Relaxed structures: Pnma LaScO3(001) on Pm-3m BaSnO3(110)

1 cell of LaScO3(001) on 2 of BaSnO3(110), with [100] along [1-10]; the film is strained by +2.0% and +0.8% in the plane and −1.0% along its normal. The learned potential PET-MAD placed the film on the substrate, for up to three pairs of terminations. DFT then relaxed up to 6 Å on each side of the interface, with the rest of the substrate held and the rest of the film rigid, and the same atoms of each slab alone.

The interface (14 Ba, 14 La, 84 O, 14 Sc and 14 Sn atoms), relaxed in r2SCAN+rVV10:
140
Lattice="0 5.8312 0 -8.2465 0 0 0 0 53.76" pbc="T T F"
O -6.184 4.471 7.292
O -2.061 4.471 7.292
Ba -8.245 5.684 8.3
Ba -4.122 5.684 8.3
O -8.245 2.621 8.444
O -4.122 2.621 8.444
Sn -6.183 2.974 8.541
Sn -2.06 2.974 8.541
O -6.185 1.304 9.74
O -2.061 1.304 9.74
O -6.188 4.23 10.112
O -2.065 4.23 10.112
O -4.124 0.017 11.371
O -0.001 0.017 11.371
Ba -4.126 2.889 11.422
Ba -0.003 2.889 11.422
Sn -6.185 5.826 11.375
Sn -2.062 5.826 11.375
O -6.185 1.458 12.844
O -2.062 1.458 12.844
O -6.185 4.373 12.844
O -2.062 4.373 12.844
Ba -4.123 0 14.302
Ba 0 0 14.302
Sn -6.185 2.916 14.302
O -4.123 2.916 14.302
Sn -2.062 2.916 14.302
O 0 2.916 14.302
O -6.185 1.458 15.76
O -2.062 1.458 15.76
O -6.185 4.373 15.76
O -2.062 4.373 15.76
Sn -6.185 0 17.218
O -4.123 0 17.218
Sn -2.062 0 17.218
O 0 0 17.218
Ba -4.123 2.916 17.218
Ba 0 2.916 17.218
O -6.185 1.458 18.675
O -2.062 1.458 18.675
O -6.185 4.373 18.675
O -2.062 4.373 18.675
Ba -4.123 0 20.133
Ba 0 0 20.133
Sn -6.185 2.916 20.133
O -4.123 2.916 20.133
Sn -2.062 2.916 20.133
O 0 2.916 20.133
O -6.185 1.458 21.591
O -2.062 1.458 21.591
O -6.185 4.373 21.591
O -2.062 4.373 21.591
O 0 0.018 22.966
Ba -4.124 2.924 23.035
Ba 0 2.907 23.022
O -4.123 0.008 23.102
Sn -6.202 5.829 23.052
Sn -2.045 5.829 23.051
O -6.296 4.332 24.458
O -1.949 4.332 24.457
O -6.283 1.422 24.559
O -1.963 1.421 24.559
O -4.123 2.911 25.767
Ba -4.124 0.057 25.943
Ba -0.001 5.785 25.942
Sn -6.164 2.928 25.976
Sn -2.082 2.928 25.975
O 0 2.876 26.282
O -5.958 4.452 27.301
O -2.288 4.453 27.299
O -5.923 1.677 27.605
O -2.323 1.678 27.605
O 0 0.223 28.537
La -4.122 3.127 28.735
La -0.001 2.657 28.89
Sc -6.218 5.792 28.853
Sc -2.028 5.791 28.853
O -4.123 5.59 29.29
O -6.648 4.09 30.011
O -1.603 4.087 30.009
O -6.544 1.176 30.517
O -1.703 1.174 30.518
O -4.125 2.73 31.051
La -8.244 5.561 31.532
Sc -6.184 2.905 31.647
Sc -2.064 2.903 31.648
La -4.122 0.259 31.697
O -0.002 3.082 32.18
O -5.729 4.626 32.781
O -2.517 4.62 32.786
O -5.74 1.709 33.297
O -2.525 1.696 33.288
O -8.241 0.2 33.88
La -4.127 3.167 34.356
Sc -6.18 5.821 34.44
Sc -2.058 5.82 34.437
La -8.242 2.641 34.522
O -4.127 5.616 34.997
O -6.628 4.101 35.584
O -1.602 4.106 35.59
O -6.624 1.184 36.105
O -1.597 1.194 36.094
O -4.126 2.704 36.69
Sc -6.183 2.903 37.247
Sc -2.061 2.904 37.248
La -8.239 5.555 37.165
La -4.124 0.252 37.329
O -8.242 3.115 37.807
O -5.739 4.625 38.391
O -2.515 4.616 38.396
O -5.74 1.709 38.915
O -2.525 1.696 38.906
O -8.241 0.2 39.498
La -4.127 3.167 39.974
La -8.242 2.641 40.14
Sc -6.18 5.821 40.058
Sc -2.058 5.82 40.055
O -4.127 5.616 40.615
O -6.628 4.101 41.201
O -1.602 4.106 41.208
O -6.658 1.204 41.7
O -1.582 1.208 41.692
O -4.121 2.707 42.32
La -8.246 5.544 42.762
Sc -6.18 2.884 42.861
Sc -2.063 2.884 42.861
La -4.123 0.291 42.975
O -8.244 3.127 43.418
O -5.886 4.717 43.845
O -2.359 4.716 43.843
O -5.749 1.696 44.541
O -2.494 1.694 44.538
O -8.245 0.257 45.411
Sc -6.154 5.633 45.574
Sc -2.088 5.631 45.572
La -8.242 2.779 45.705
La -4.12 3.122 45.752
O -4.121 5.59 45.923
O -6.332 3.823 46.488
O -1.907 3.821 46.484

The strained slab of Pnma LaScO3(001) alone (14 La, 42 O and 14 Sc atoms), relaxed in r2SCAN+rVV10:
70
Lattice="0 5.8312 0 -8.2465 0 0 0 0 32" pbc="T T F"
O -6.031 1.965 6.757
O -2.215 1.964 6.756
O 0 0.196 7.346
La 0 2.671 7.52
La -4.123 3.028 7.543
Sc -6.212 0.162 7.668
Sc -2.033 0.162 7.668
O -4.123 5.568 7.864
O -6.586 4.098 8.69
O -1.664 4.097 8.69
O -6.475 1.079 9.4
O -1.769 1.08 9.399
O -4.124 2.693 9.838
La -8.245 5.514 10.274
Sc -6.184 2.911 10.383
Sc -2.064 2.91 10.384
La -4.122 0.243 10.467
O -0.001 3.076 10.893
O -5.73 4.603 11.538
O -2.514 4.598 11.543
O -5.74 1.702 12.049
O -2.524 1.69 12.04
O -8.241 0.193 12.632
La -4.127 3.16 13.108
Sc -6.18 5.815 13.192
Sc -2.058 5.814 13.189
La -8.242 2.634 13.274
O -4.127 5.61 13.749
O -6.628 4.094 14.335
O -1.602 4.1 14.342
O -1.597 1.187 14.846
O -6.624 1.178 14.856
O -4.126 2.698 15.441
La -8.238 5.549 15.916
Sc -6.183 2.897 15.998
Sc -2.061 2.897 15.999
La -4.124 0.245 16.081
O -8.242 3.108 16.558
O -5.739 4.618 17.142
O -2.515 4.609 17.148
O -5.74 1.702 17.666
O -2.524 1.69 17.658
O -8.241 0.193 18.249
La -4.127 3.16 18.726
Sc -6.18 5.815 18.809
Sc -2.058 5.814 18.807
La -8.242 2.634 18.892
O -4.127 5.61 19.366
O -6.628 4.094 19.953
O -1.602 4.1 19.959
O -1.582 1.202 20.444
O -6.658 1.198 20.452
O -4.121 2.701 21.072
La -8.245 5.538 21.514
Sc -6.18 2.878 21.613
Sc -2.063 2.877 21.613
La -4.123 0.284 21.727
O -8.244 3.12 22.17
O -5.886 4.71 22.597
O -2.359 4.709 22.595
O -5.749 1.69 23.293
O -2.494 1.687 23.29
O -8.245 0.251 24.163
Sc -6.154 5.627 24.325
Sc -2.088 5.625 24.323
La -8.242 2.772 24.457
La -4.12 3.116 24.503
O -4.121 5.584 24.674
O -6.332 3.816 25.239
O -1.907 3.815 25.236

The interface (14 Ba, 14 La, 84 O, 14 Sc and 14 Sn atoms), relaxed in r2SCAN+rVV10:
140
Lattice="0 5.8312 0 -8.2465 0 0 0 0 53.76" pbc="T T F"
O -6.184 4.471 7.231
O -2.061 4.471 7.231
Ba -8.245 5.684 8.239
Ba -4.122 5.684 8.239
O -8.245 2.621 8.383
O -4.122 2.621 8.383
Sn -6.183 2.974 8.48
Sn -2.06 2.974 8.48
O -6.185 1.304 9.679
O -2.061 1.304 9.679
O -6.188 4.23 10.051
O -2.065 4.23 10.051
O -4.124 0.017 11.31
O -0.001 0.017 11.31
Sn -6.185 5.826 11.314
Sn -2.062 5.826 11.314
Ba -4.126 2.889 11.361
Ba -0.003 2.889 11.361
O -6.185 1.458 12.783
O -2.062 1.458 12.783
O -6.185 4.373 12.783
O -2.062 4.373 12.783
Ba -4.123 0 14.241
Ba 0 0 14.241
Sn -6.185 2.916 14.241
O -4.123 2.916 14.241
Sn -2.062 2.916 14.241
O 0 2.916 14.241
O -6.185 1.458 15.699
O -2.062 1.458 15.699
O -6.185 4.373 15.699
O -2.062 4.373 15.699
Sn -6.185 0 17.157
O -4.123 0 17.157
Sn -2.062 0 17.157
O 0 0 17.157
Ba -4.123 2.916 17.157
Ba 0 2.916 17.157
O -6.185 1.458 18.614
O -2.062 1.458 18.614
O -6.185 4.373 18.614
O -2.062 4.373 18.614
Ba -4.123 0 20.072
Ba 0 0 20.072
Sn -6.185 2.916 20.072
O -4.123 2.916 20.072
Sn -2.062 2.916 20.072
O 0 2.916 20.072
O -6.185 1.458 21.53
O -2.062 1.458 21.53
O -6.185 4.373 21.53
O -2.062 4.373 21.53
O 0 5.814 22.905
Sn -6.202 0.002 22.991
Sn -2.045 0.002 22.99
Ba -4.124 2.907 22.974
Ba 0 2.925 22.961
O -4.123 5.822 23.041
O -6.295 1.5 24.396
O -1.951 1.499 24.397
O -6.283 4.41 24.499
O -1.962 4.41 24.498
O -4.123 2.923 25.707
Ba -0.001 0.048 25.882
Sn -6.164 2.903 25.915
Sn -2.082 2.904 25.915
Ba -4.122 5.774 25.881
O 0.001 2.954 26.221
O -5.957 1.378 27.238
O -2.288 1.378 27.238
O -5.925 4.153 27.546
O -2.321 4.154 27.545
O -8.246 5.61 28.476
La -4.122 2.707 28.674
Sc -6.217 0.041 28.792
Sc -2.028 0.042 28.793
La 0.001 3.178 28.828
O -4.122 0.239 29.228
O -6.646 1.743 29.948
O -1.602 1.745 29.949
O -6.543 4.656 30.456
O -1.701 4.657 30.457
O -4.123 3.102 30.989
La -8.243 0.272 31.471
Sc -6.182 2.927 31.585
Sc -2.063 2.928 31.587
La -4.12 5.574 31.635
O 0 2.749 32.119
O -5.727 1.206 32.719
O -2.516 1.211 32.725
O -5.739 4.123 33.236
O -2.523 4.136 33.227
O -8.239 5.632 33.819
La -4.125 2.665 34.295
Sc -6.179 0.011 34.379
Sc -2.057 0.012 34.376
La -8.24 3.191 34.461
O -4.126 0.216 34.936
O -6.627 1.731 35.522
O -1.601 1.726 35.529
O -6.623 4.647 36.044
O -1.596 4.638 36.033
O -4.125 3.127 36.628
La -8.237 0.277 37.103
Sc -6.182 2.929 37.185
Sc -2.059 2.928 37.186
La -4.122 5.58 37.268
O -8.241 2.717 37.745
O -5.738 1.207 38.329
O -2.513 1.216 38.335
O -2.523 4.136 38.845
O -5.739 4.123 38.853
O -8.239 5.632 39.436
La -4.125 2.665 39.913
Sc -6.179 0.011 39.996
Sc -2.057 0.012 39.994
La -8.24 3.191 40.079
O -4.126 0.216 40.554
O -6.627 1.731 41.14
O -1.601 1.726 41.147
O -1.535 4.624 41.595
O -6.621 4.667 41.679
O -4.149 3.073 42.221
La -8.23 0.283 42.761
Sc -2.072 2.93 42.773
Sc -6.166 2.963 42.796
La -4.138 5.662 42.875
O -8.244 2.752 43.341
O -5.904 1.127 43.836
O -2.421 1.34 44.1
O -2.69 4.325 44.138
O -5.791 4.108 44.568
O -8.238 5.627 45.317
Sc -6.1 0.216 45.588
La -8.077 3.1 45.635
Sc -2.149 5.494 45.607
La -4.01 2.716 45.651
O -4.065 0.261 46.011
O -6.285 1.994 46.497
O -1.963 3.681 46.549

The strained slab of Pnma LaScO3(001) alone (14 La, 42 O and 14 Sc atoms), relaxed in r2SCAN+rVV10:
70
Lattice="0 5.8312 0 -8.2465 0 0 0 0 32" pbc="T T F"
O -2.139 2.181 6.643
O -6.069 3.878 6.682
O -0.051 5.606 7.187
Sc -1.967 0.366 7.576
La -4.279 2.776 7.551
La -0.102 3.149 7.556
Sc -6.262 5.653 7.59
O -4.127 0.226 7.865
O -6.57 1.752 8.616
O -1.435 1.54 9.052
O -1.741 4.534 9.075
O -6.46 4.726 9.336
O -4.124 3.082 9.857
La -8.217 0.198 10.312
Sc -6.196 2.903 10.389
Sc -2.049 2.933 10.415
La -4.122 5.586 10.41
O -8.219 2.824 10.939
O -5.76 1.185 11.496
O -2.562 1.228 11.581
O -2.521 4.142 12.042
O -5.737 4.129 12.051
O -8.237 5.638 12.634
La -4.123 2.671 13.11
Sc -6.177 0.017 13.194
Sc -2.054 0.017 13.191
La -8.238 3.197 13.276
O -4.123 0.221 13.751
O -6.625 1.737 14.337
O -1.599 1.731 14.344
O -1.594 4.644 14.847
O -6.621 4.653 14.858
O -4.123 3.133 15.443
La -8.235 0.282 15.918
Sc -6.18 2.935 16
Sc -2.057 2.934 16.001
La -4.12 5.586 16.083
O -8.239 2.723 16.56
O -5.736 1.213 17.144
O -2.511 1.222 17.149
O -5.737 4.129 17.668
O -2.521 4.142 17.66
O -8.237 5.638 18.251
La -4.123 2.671 18.727
Sc -6.177 0.017 18.811
Sc -2.054 0.017 18.808
La -8.238 3.197 18.893
O -4.123 0.221 19.368
O -6.625 1.737 19.955
O -1.599 1.731 19.961
O -1.533 4.63 20.409
O -6.619 4.673 20.494
O -4.147 3.079 21.036
La -8.228 0.289 21.575
Sc -2.07 2.936 21.588
Sc -6.164 2.969 21.611
La -4.136 5.668 21.689
O -8.242 2.758 22.156
O -5.902 1.133 22.651
O -2.419 1.346 22.915
O -2.688 4.331 22.952
O -5.788 4.114 23.383
O -8.235 5.633 24.131
Sc -6.098 0.221 24.402
La -8.075 3.105 24.449
Sc -2.147 5.5 24.422
La -4.008 2.722 24.466
O -4.063 0.266 24.826
O -6.283 2 25.311
O -1.961 3.687 25.364
